Relaxed point defects in PtFe3 (Pm-3n)

Each is one defect in a periodic cell, named by the atoms that it adds and removes. Nearby atoms may have rearranged, and its site needn't be the most stable one. Unless it was free, the lattice is the bulk crystal's, which may come from another functional.

One interstitial H atom (Fe24HPt8, net moment 74.8 μB), relaxed in r2SCAN with the lattice free:
33
Lattice="-4.7445 -4.7346 -4.7346 -4.7445 -4.7346 4.7345 -4.7445 4.7345 4.7346" pbc="T T T"
Fe -5.91 -4.725 -2.333
Pt -7.103 -2.358 -2.325
Fe -4.723 -2.358 -1.15
H -8.283 -7.092 0.035
Fe -7.038 -5.887 0.035
Pt -9.476 -4.712 0.035
Fe -7.098 -3.542 0.035
Fe -7.098 -1.174 0.035
Fe -2.353 -1.172 0.035
Pt -9.476 -0.003 0.035
Pt -4.718 0.002 0.035
Fe -9.527 -7.092 1.24
Fe -9.468 -2.358 1.22
Fe -4.723 -2.358 1.219
Fe -10.655 -4.725 2.402
Fe -8.283 -4.724 2.403
Fe -5.91 -4.725 2.402
Pt -11.834 -2.358 2.389
Pt -7.103 -2.358 2.395
Fe -8.283 0.008 2.403
Fe -5.91 0.01 2.402
Fe -3.538 0.011 2.401
Pt -7.089 2.377 2.415
Fe -9.46 -2.358 3.583
Fe -4.783 -2.358 3.564
Fe -4.723 2.377 3.584
Fe -11.783 -3.563 4.769
Fe -7.105 -3.544 4.769
Fe -7.105 -1.172 4.769
Pt -9.462 0.017 4.769
Fe -7.098 1.191 4.769
Fe -9.46 -2.358 5.955
Fe -8.283 0.008 7.135
